Relaxed structures from a DFT study of these cases:
- bis(cyclopentadienyl)ruthenium adsorbed on a full inhibitor layer of acetylacetone (enol) (bound by Hacac → C5H7O2* + ½ H2; 2.7 per nm²) on bare Cu(111)
- the reaction RuCp2 → C10H9Ru* + H* (by C-H scission; RuCp2 = bis(cyclopentadienyl)ruthenium) at a full inhibitor layer of acetylacetone (enol) (bound by Hacac → C5H7O2* + ½ H2; 2.7 per nm²) on bare Cu(111)
- bis(cyclopentadienyl)ruthenium adsorbed on a full inhibitor layer of acetylacetone (enol) (bound by Hacac → C5H7O2* + ½ H2; 2.7 per nm²), less one molecule per cell, on bare Cu(111)
- the reaction RuCp2 → C10H9Ru* + H* (by C-H scission; RuCp2 = bis(cyclopentadienyl)ruthenium) at a full inhibitor layer of acetylacetone (enol) (bound by Hacac → C5H7O2* + ½ H2; 2.7 per nm²), less one molecule per cell, on bare Cu(111)

They can include metastable forms and reference structures, such as a clean host or a free molecule. Learned potentials proposed many of the starting structures, and made any amorphous part.

A slab (C25Cu108H31O6Ru), relaxed in r2SCAN+rVV10 with the first 54 atoms held:
171
Lattice="13.0813 0 0 -6.5407 11.3288 0 0 0 27.5" pbc="T T F"
Cu 2.907 0 6
Cu 7.267 0 6
Cu 11.628 0 6
Cu 0.727 1.259 6
Cu 5.087 1.259 6
Cu 9.448 1.259 6
Cu -1.454 2.518 6
Cu 2.907 2.518 6
Cu 7.267 2.518 6
Cu 0.727 3.776 6
Cu 5.087 3.776 6
Cu 9.448 3.776 6
Cu -1.454 5.035 6
Cu 2.907 5.035 6
Cu 7.267 5.035 6
Cu -3.634 6.294 6
Cu 0.727 6.294 6
Cu 5.087 6.294 6
Cu -1.454 7.553 6
Cu 2.907 7.553 6
Cu 7.267 7.553 6
Cu -3.634 8.811 6
Cu 0.727 8.811 6
Cu 5.087 8.811 6
Cu -5.814 10.07 6
Cu -1.453 10.07 6
Cu 2.907 10.07 6
Cu 1.454 0 8.055
Cu 5.814 0 8.055
Cu 10.174 0 8.055
Cu -0.727 1.259 8.055
Cu 3.634 1.259 8.055
Cu 7.994 1.259 8.055
Cu 1.454 2.518 8.055
Cu 5.814 2.518 8.055
Cu 10.174 2.518 8.055
Cu -0.727 3.776 8.055
Cu 3.634 3.776 8.055
Cu 7.994 3.776 8.055
Cu -2.907 5.035 8.055
Cu 1.454 5.035 8.055
Cu 5.814 5.035 8.055
Cu -0.727 6.294 8.055
Cu 3.634 6.294 8.055
Cu 7.994 6.294 8.055
Cu -2.907 7.553 8.055
Cu 1.454 7.553 8.055
Cu 5.814 7.553 8.055
Cu -5.087 8.811 8.055
Cu -0.727 8.811 8.055
Cu 3.634 8.811 8.055
Cu -2.907 10.07 8.055
Cu 1.454 10.07 8.055
Cu 5.814 10.07 8.055
Cu 2.176 1.253 10.062
Cu 6.537 1.258 10.1
Cu 10.89 1.256 10.114
Cu -0.022 2.51 10.126
Cu 4.35 2.503 10.072
Cu 8.71 2.512 10.137
Cu 2.159 3.774 10.131
Cu 6.535 3.764 10.094
Cu 10.887 3.757 10.14
Cu -0.008 4.999 10.118
Cu 4.361 5.022 10.057
Cu 8.711 5.018 10.093
Cu -2.187 6.274 10.072
Cu 2.197 6.294 10.093
Cu 6.529 6.299 10.134
Cu 0.019 7.549 10.074
Cu 4.322 7.55 10.116
Cu 8.716 7.547 10.136
Cu -2.203 8.813 10.117
Cu 2.185 8.781 10.11
Cu 6.534 8.786 10.098
Cu -4.364 10.041 10.106
Cu -0.011 10.034 10.137
Cu 4.344 10.052 10.08
Cu -2.175 11.303 10.097
Cu 2.18 11.323 10.108
Cu 6.528 11.317 10.062
Cu -1.405 7.534 12.024
Cu 2.889 0.013 12.08
Cu 0.747 1.196 12.072
Cu 5.056 1.243 12.119
Cu 2.915 2.48 12.115
Cu 5.036 3.741 12.082
Cu 9.435 3.765 12.142
Cu -1.403 5.05 12.14
Cu 2.918 5.007 12.134
Cu 7.191 5.07 12.103
Cu 0.739 6.249 12.058
Cu -3.631 6.299 12.081
Cu 5.051 6.296 12.14
Cu 5.077 8.809 12.112
Cu 2.921 10.058 12.115
Cu 7.244 10.08 12.091
Cu 0.715 11.324 12.119
Cu 5.105 11.27 12.095
Cu 9.426 1.194 12.181
Cu 7.185 2.443 12.171
Cu -1.417 2.472 12.179
Cu 0.778 3.735 12.249
Cu 7.216 7.557 12.221
Cu -3.631 8.816 12.203
Cu 0.783 8.805 12.186
Cu -1.422 10.083 12.206
Cu 2.87 7.548 12.466
H 3.696 6.161 13.088
O 7.813 3.763 13.647
O -2.928 5.189 13.729
O 10.428 2.177 13.828
O 8.409 8.045 13.938
O -2.256 9.39 13.944
C 1.791 8.406 13.998
O -0.029 3.237 14.069
H -0.077 7.19 14.348
C 0.636 7.906 14.733
H 3.374 9.822 14.737
H 4.518 0.633 14.815
H 1.831 1.288 14.757
H 2.877 4.665 14.764
C 7.759 4.002 14.912
C 2.451 9.292 14.937
C 10.713 1.75 15.008
C 0.048 2.378 15.004
C 9.876 5.305 14.977
C -4.871 8.705 15.018
H 6.086 8.677 15
C -2.731 9.98 14.974
H 8.845 0.718 15.139
H 5.673 3.715 15.148
H 5.004 6.259 15.099
H -2.16 7.086 15.402
C 1.403 1.977 15.501
H 6.646 2.308 15.527
C -1.939 11.126 15.525
C 11.991 1.764 15.564
H 2.073 2.833 15.564
C 6.601 3.397 15.635
C 8.724 4.766 15.568
C 3.084 5.257 15.646
C -3.958 9.625 15.552
H -0.881 10.855 15.566
H -1.228 5.613 15.678
C 6.902 8.468 15.704
C 9.571 1.193 15.802
C -2.217 6.066 15.798
C 4.215 6.111 15.823
Ru 2.39 7.316 15.855
H 6.831 7.409 15.965
C 0.577 8.503 16.026
C 1.709 9.36 16.156
H 9.073 2.021 16.315
H 4.249 0.126 16.502
H 12.129 1.213 16.486
H 1.358 1.458 16.458
H -4.255 10.15 16.45
H 9.91 0.485 16.557
H 8.594 4.922 16.631
H 6.777 9.076 16.599
H 6.57 3.666 16.69
C 2.261 5.361 16.807
H -0.184 8.33 16.774
H -2.483 6.101 16.853
H 1.33 4.84 16.974
H 1.959 9.947 17.027
C 4.096 6.744 17.096
H 4.79 7.45 17.524
C 2.884 6.286 17.703
H 2.508 6.586 18.67

A slab (C25Cu108H31O6Ru), relaxed in r2SCAN+rVV10 with the first 54 atoms held:
171
Lattice="13.0813 0 0 -6.5407 11.3288 0 0 0 27.5" pbc="T T F"
Cu 2.907 0 6
Cu 7.267 0 6
Cu 11.628 0 6
Cu 0.727 1.259 6
Cu 5.087 1.259 6
Cu 9.448 1.259 6
Cu -1.454 2.518 6
Cu 2.907 2.518 6
Cu 7.267 2.518 6
Cu 0.727 3.776 6
Cu 5.087 3.776 6
Cu 9.448 3.776 6
Cu -1.454 5.035 6
Cu 2.907 5.035 6
Cu 7.267 5.035 6
Cu -3.634 6.294 6
Cu 0.727 6.294 6
Cu 5.087 6.294 6
Cu -1.454 7.553 6
Cu 2.907 7.553 6
Cu 7.267 7.553 6
Cu -3.634 8.811 6
Cu 0.727 8.811 6
Cu 5.087 8.811 6
Cu -5.814 10.07 6
Cu -1.453 10.07 6
Cu 2.907 10.07 6
Cu 1.454 0 8.055
Cu 5.814 0 8.055
Cu 10.174 0 8.055
Cu -0.727 1.259 8.055
Cu 3.634 1.259 8.055
Cu 7.994 1.259 8.055
Cu 1.454 2.518 8.055
Cu 5.814 2.518 8.055
Cu 10.174 2.518 8.055
Cu -0.727 3.776 8.055
Cu 3.634 3.776 8.055
Cu 7.994 3.776 8.055
Cu -2.907 5.035 8.055
Cu 1.454 5.035 8.055
Cu 5.814 5.035 8.055
Cu -0.727 6.294 8.055
Cu 3.634 6.294 8.055
Cu 7.994 6.294 8.055
Cu -2.907 7.553 8.055
Cu 1.454 7.553 8.055
Cu 5.814 7.553 8.055
Cu -5.087 8.811 8.055
Cu -0.727 8.811 8.055
Cu 3.634 8.811 8.055
Cu -2.907 10.07 8.055
Cu 1.454 10.07 8.055
Cu 5.814 10.07 8.055
Cu 8.725 0.004 10.091
Cu 2.181 1.264 10.137
Cu 6.527 1.261 10.135
Cu 10.904 1.26 10.124
Cu 4.356 2.487 10.097
Cu 2.155 3.766 10.093
Cu 6.522 3.752 10.116
Cu -0.024 5.01 10.107
Cu 4.355 5.025 10.064
Cu 8.72 5.008 10.098
Cu -2.19 6.269 10.089
Cu 2.197 6.284 10.129
Cu 6.523 6.29 10.069
Cu -0.006 7.55 10.077
Cu 4.31 7.548 10.135
Cu 8.707 7.537 10.082
Cu -2.199 8.8 10.066
Cu 2.169 8.782 10.09
Cu 6.528 8.793 10.073
Cu 0.014 10.038 10.094
Cu -4.357 10.072 10.099
Cu 4.358 10.052 10.07
Cu -6.53 11.327 10.098
Cu -2.179 11.324 10.09
Cu -0.008 2.487 10.164
Cu 8.719 2.511 10.153
Cu 10.89 3.749 10.167
Cu 2.909 2.547 12.139
Cu 5.06 3.784 12.139
Cu 7.193 5.076 12.069
Cu 0.715 6.283 12.057
Cu 5.068 6.314 12.095
Cu 9.392 6.34 12.099
Cu 7.248 7.541 12.134
Cu -1.468 7.566 12.082
Cu -3.636 8.787 12.126
Cu 5.096 8.785 12.129
Cu -1.424 9.996 12.067
Cu 2.933 10.042 12.052
Cu 7.272 9.987 12.101
Cu 5.116 11.23 12.084
Cu -3.614 11.263 12.124
Cu 0.73 11.286 12.092
Cu 0.762 1.151 12.203
Cu 5.12 1.193 12.189
Cu 9.421 1.173 12.172
Cu 11.628 2.443 12.21
Cu 7.205 2.486 12.201
Cu 0.77 3.8 12.152
Cu 9.377 3.787 12.195
Cu 2.918 5.044 12.163
Cu -1.464 5.107 12.164
Cu 0.751 8.783 12.2
Cu 2.885 7.555 12.393
H 3.633 3.781 13.112
O 3.871 0.807 13.824
O -0.32 3.384 13.768
O 10.252 4.86 13.806
O 10.573 1.662 13.872
O 8.057 3.172 13.935
C 1.761 8.29 13.948
O 1.091 0.888 14.171
H 4.823 5.578 14.414
H 0.536 6.501 14.541
H 2.791 10.228 14.46
H -1.042 10.103 14.704
C 1.013 7.425 14.843
C 2.188 9.392 14.794
C 3.834 0.073 14.884
C 9.786 5.302 14.917
H -2.307 7.182 14.884
H 5.866 7.992 14.933
C -0.308 3.21 15.032
H 5.729 3.273 15.044
C 7.785 3.821 14.997
H 5.995 10.398 14.981
C 1.344 0.038 15.072
C 10.677 1.875 15.124
H 5.897 0.355 15.345
C 4.672 6.148 15.321
H 1.187 4.688 15.442
C -1.394 10.891 15.388
H 8.737 1.055 15.461
H 1.735 3.022 15.468
C 8.597 4.851 15.499
C -3.897 11.016 15.498
C -2.479 6.361 15.59
C 5.23 7.43 15.602
C -1.362 2.6 15.717
C 6.558 3.398 15.748
Ru 3.034 7.591 15.666
C 6.707 10.72 15.75
C 0.91 3.681 15.761
H -1.499 5.943 15.838
C 9.665 1.208 16.012
C 0.948 7.998 16.145
C 1.678 9.224 16.114
H 6.745 2.417 16.196
H 10.051 0.226 16.307
H -3.817 10.34 16.339
H 12.736 0.138 16.365
H 8.284 5.324 16.42
C 3.898 5.734 16.443
H 6.994 9.871 16.368
H -1.457 10.475 16.393
H 6.28 4.1 16.532
H 3.364 4.801 16.534
H -2.95 6.743 16.495
H -1.328 2.613 16.8
H 0.789 3.649 16.844
H 9.481 1.787 16.918
C 4.804 7.813 16.909
H 1.82 9.897 16.948
H 0.444 7.58 17.004
C 3.979 6.765 17.43
H 5.05 8.734 17.415
H 3.5 6.758 18.398

A slab (C15Cu108H21O6), relaxed in r2SCAN+rVV10 with the first 54 atoms held:
150
Lattice="13.0813 0 0 -6.5407 11.3288 0 0 0 25" pbc="T T F"
Cu 2.907 0 6
Cu 7.267 0 6
Cu 11.628 0 6
Cu 0.727 1.259 6
Cu 5.087 1.259 6
Cu 9.448 1.259 6
Cu -1.454 2.518 6
Cu 2.907 2.518 6
Cu 7.267 2.518 6
Cu 0.727 3.776 6
Cu 5.087 3.776 6
Cu 9.448 3.776 6
Cu -1.454 5.035 6
Cu 2.907 5.035 6
Cu 7.267 5.035 6
Cu -3.634 6.294 6
Cu 0.727 6.294 6
Cu 5.087 6.294 6
Cu -1.454 7.553 6
Cu 2.907 7.553 6
Cu 7.267 7.553 6
Cu -3.634 8.811 6
Cu 0.727 8.811 6
Cu 5.087 8.811 6
Cu -5.814 10.07 6
Cu -1.453 10.07 6
Cu 2.907 10.07 6
Cu 1.454 0 8.056
Cu 5.814 0 8.056
Cu 10.174 0 8.056
Cu -0.727 1.259 8.056
Cu 3.634 1.259 8.056
Cu 7.994 1.259 8.056
Cu 1.454 2.518 8.056
Cu 5.814 2.518 8.056
Cu 10.174 2.518 8.056
Cu -0.727 3.776 8.056
Cu 3.634 3.776 8.056
Cu 7.994 3.776 8.056
Cu -2.907 5.035 8.056
Cu 1.454 5.035 8.056
Cu 5.814 5.035 8.056
Cu -0.727 6.294 8.056
Cu 3.634 6.294 8.056
Cu 7.994 6.294 8.056
Cu -2.907 7.553 8.056
Cu 1.454 7.553 8.056
Cu 5.814 7.553 8.056
Cu -5.087 8.811 8.056
Cu -0.727 8.811 8.056
Cu 3.634 8.811 8.056
Cu -2.907 10.07 8.056
Cu 1.454 10.07 8.056
Cu 5.814 10.07 8.056
Cu 0.002 0.002 10.103
Cu 2.172 1.25 10.121
Cu 10.9 1.258 10.122
Cu 4.357 2.49 10.104
Cu 6.542 3.749 10.097
Cu 2.161 3.765 10.114
Cu -0.021 5.014 10.128
Cu 4.355 5.023 10.076
Cu 8.719 5.007 10.099
Cu -2.188 6.274 10.097
Cu 2.174 6.28 10.084
Cu 6.524 6.286 10.078
Cu -0.008 7.538 10.083
Cu 4.345 7.537 10.089
Cu 8.703 7.539 10.081
Cu -2.196 8.797 10.072
Cu 2.167 8.789 10.086
Cu 6.523 8.796 10.075
Cu -4.361 10.07 10.097
Cu 0 10.053 10.074
Cu 4.348 10.052 10.08
Cu -2.179 11.323 10.098
Cu 2.185 11.326 10.105
Cu 6.532 1.256 10.153
Cu -0.003 2.495 10.165
Cu 8.722 2.506 10.159
Cu 10.895 3.756 10.163
Cu 2.91 2.549 12.113
Cu 5.059 3.79 12.097
Cu 2.922 5.053 12.133
Cu 7.2 5.073 12.074
Cu 0.746 6.323 12.121
Cu 5.063 6.287 12.137
Cu 9.397 6.343 12.094
Cu 2.903 7.53 12.141
Cu 7.237 7.535 12.138
Cu -1.448 7.572 12.112
Cu -3.637 8.783 12.121
Cu 0.731 8.784 12.141
Cu 5.072 8.76 12.133
Cu -1.429 10.006 12.082
Cu 2.897 9.994 12.124
Cu 7.259 9.979 12.096
Cu 5.093 11.21 12.088
Cu -3.624 11.252 12.122
Cu 0.719 11.261 12.122
Cu 0.758 1.145 12.202
Cu 9.4 1.14 12.175
Cu 5.109 1.221 12.2
Cu 11.641 2.444 12.181
Cu 7.206 2.488 12.215
Cu 0.801 3.814 12.185
Cu 9.383 3.783 12.186
Cu -1.435 5.115 12.176
O 3.795 0.926 13.786
O 10.535 1.683 13.784
O -0.346 3.337 13.756
O -2.79 4.849 13.771
O 8.004 3.288 13.936
O 1.01 0.837 14.165
H 5.624 3.939 14.83
H -1 10.363 14.79
C 3.807 0.245 14.886
C 7.738 4.026 14.944
C 9.856 5.338 14.877
H -2.345 7.263 14.858
H 6.269 9.976 14.914
C -0.379 3.18 15.022
C 1.328 0.017 15.073
C 10.634 1.798 15.052
H 5.854 0.688 15.269
C -1.386 11.189 15.406
H 8.617 1.317 15.486
H 1.666 3.154 15.505
H 0.971 4.765 15.458
C 8.633 4.981 15.451
C -2.366 6.382 15.514
C -3.889 11.122 15.515
C 6.403 3.833 15.595
H -1.337 6.018 15.579
C -1.423 2.516 15.681
C 6.75 10.567 15.705
H 3.197 11.312 15.667
C 0.781 3.737 15.78
C 9.612 1.054 15.853
H 6.328 2.814 15.984
H 5.996 11.257 16.088
H 8.338 5.508 16.348
H 6.221 4.542 16.401
H -3.756 10.485 16.38
H -1.408 10.869 16.447
H -2.722 6.674 16.5
H 7.085 9.898 16.496
H -1.399 2.502 16.762
H 9.685 1.253 16.92
H 0.641 3.696 16.859

A slab (C25Cu108H31O6Ru), relaxed in r2SCAN+rVV10 with the first 54 atoms held:
171
Lattice="13.0813 0 0 -6.5407 11.3288 0 0 0 27.5" pbc="T T F"
Cu 2.907 0 6
Cu 7.267 0 6
Cu 11.628 0 6
Cu 0.727 1.259 6
Cu 5.087 1.259 6
Cu 9.448 1.259 6
Cu -1.454 2.518 6
Cu 2.907 2.518 6
Cu 7.267 2.518 6
Cu 0.727 3.776 6
Cu 5.087 3.776 6
Cu 9.448 3.776 6
Cu -1.454 5.035 6
Cu 2.907 5.035 6
Cu 7.267 5.035 6
Cu -3.634 6.294 6
Cu 0.727 6.294 6
Cu 5.087 6.294 6
Cu -1.454 7.553 6
Cu 2.907 7.553 6
Cu 7.267 7.553 6
Cu -3.634 8.811 6
Cu 0.727 8.811 6
Cu 5.087 8.811 6
Cu -5.814 10.07 6
Cu -1.453 10.07 6
Cu 2.907 10.07 6
Cu 1.454 0 8.055
Cu 5.814 0 8.055
Cu 10.174 0 8.055
Cu -0.727 1.259 8.055
Cu 3.634 1.259 8.055
Cu 7.994 1.259 8.055
Cu 1.454 2.518 8.055
Cu 5.814 2.518 8.055
Cu 10.174 2.518 8.055
Cu -0.727 3.776 8.055
Cu 3.634 3.776 8.055
Cu 7.994 3.776 8.055
Cu -2.907 5.035 8.055
Cu 1.454 5.035 8.055
Cu 5.814 5.035 8.055
Cu -0.727 6.294 8.055
Cu 3.634 6.294 8.055
Cu 7.994 6.294 8.055
Cu -2.907 7.553 8.055
Cu 1.454 7.553 8.055
Cu 5.814 7.553 8.055
Cu -5.087 8.811 8.055
Cu -0.727 8.811 8.055
Cu 3.634 8.811 8.055
Cu -2.907 10.07 8.055
Cu 1.454 10.07 8.055
Cu 5.814 10.07 8.055
Cu 2.183 1.236 10.096
Cu 6.531 1.233 10.075
Cu 10.893 1.262 10.091
Cu -0.016 2.52 10.095
Cu 4.363 2.516 10.104
Cu 8.723 2.522 10.102
Cu 2.155 3.759 10.104
Cu 6.532 3.759 10.094
Cu 10.885 3.77 10.126
Cu -0.015 5.018 10.105
Cu 4.365 5.022 10.126
Cu -2.206 6.275 10.146
Cu 2.182 6.279 10.078
Cu 6.527 6.273 10.077
Cu -0.003 7.538 10.08
Cu 4.373 7.538 10.137
Cu 8.728 7.519 10.093
Cu -2.18 8.804 10.072
Cu 2.172 8.793 10.083
Cu 6.527 8.817 10.121
Cu 4.346 10.044 10.09
Cu -4.385 10.064 10.124
Cu -0.001 10.053 10.082
Cu -2.208 11.313 10.107
Cu 2.167 11.316 10.078
Cu 6.536 11.302 10.103
Cu 8.718 5.032 10.188
Cu 7.29 7.524 12.028
Cu 5.088 1.223 12.125
Cu 9.419 1.188 12.111
Cu 0.727 1.254 12.07
Cu 7.245 2.437 12.08
Cu 11.597 2.427 12.139
Cu 2.905 2.503 12.122
Cu 2.879 5.021 12.108
Cu 7.198 4.984 12.128
Cu -1.466 5.086 12.141
Cu 0.738 6.307 12.107
Cu 2.877 7.538 12.121
Cu -1.422 7.565 12.108
Cu -3.59 8.778 12.056
Cu 0.728 8.799 12.136
Cu 2.864 10.048 12.119
Cu -1.427 10.053 12.106
Cu 0.712 11.293 12.136
Cu 5.05 11.327 12.075
Cu 2.944 0.005 12.206
Cu 5.073 3.715 12.189
Cu 9.43 3.735 12.187
Cu 0.761 3.765 12.177
Cu 5.075 6.296 12.199
Cu 5.024 8.816 12.19
Cu 7.272 10.05 12.207
Cu -3.635 6.307 12.339
O -0.872 3.74 13.645
O 6.058 9.435 13.913
O -4.471 10.47 13.905
O 9.317 3.374 14.124
C 6.219 5.062 14.133
H 7.312 5.06 14.201
C 5.502 6.293 14.282
O 9.06 6.394 14.337
H 6.016 7.24 14.385
H -2.229 8.54 14.405
H 5.638 2.96 14.702
C 5.394 4.014 14.696
H -1.521 6.961 14.729
C -0.879 3.715 14.946
C 4.251 5.991 14.941
H 3.854 10.578 14.899
C 4.12 4.572 15.031
C 5.917 10.125 14.981
C -4.837 10.999 15.011
H 3.009 1.34 15.075
H 3.198 4.021 15.146
H 3.435 6.692 15.06
C -2.202 7.716 15.135
H 1.111 3.06 15.209
H 0.921 4.807 15.215
C 9.736 3.339 15.307
C -3.577 7.126 15.277
C -6.122 10.871 15.55
C 0.47 3.873 15.57
C 4.558 10.118 15.606
C 2.737 0.493 15.718
C -2.002 3.53 15.727
H 4.225 9.086 15.746
H -2.894 11.229 15.846
H 8.06 2.254 16.033
H -1.806 8.103 16.074
C 8.698 3.078 16.362
H 8.063 3.967 16.447
C -4.3 7.487 16.429
H 0.21 0.064 16.475
O 7 5.951 16.469
H 4.524 10.656 16.552
H 2.389 0.853 16.685
H 0.439 3.862 16.659
H -1.835 3.507 16.796
Ru 5.12 4.977 16.868
C 7.539 7.018 16.887
H -3.855 8.278 17.021
H 9.13 2.852 17.336
H 3.415 2.732 17.365
H 5.798 7.979 17.627
H 2.448 5.218 17.835
C 3.932 3.532 17.874
C 6.832 7.827 17.944
C 3.424 4.849 18.114
H 7.31 8.792 18.104
H 5.917 2.608 18.382
C 5.258 3.462 18.418
C 4.434 5.594 18.817
H 6.799 7.281 18.889
C 5.554 4.723 19.004
H 4.344 6.608 19.172
H 6.499 4.991 19.452
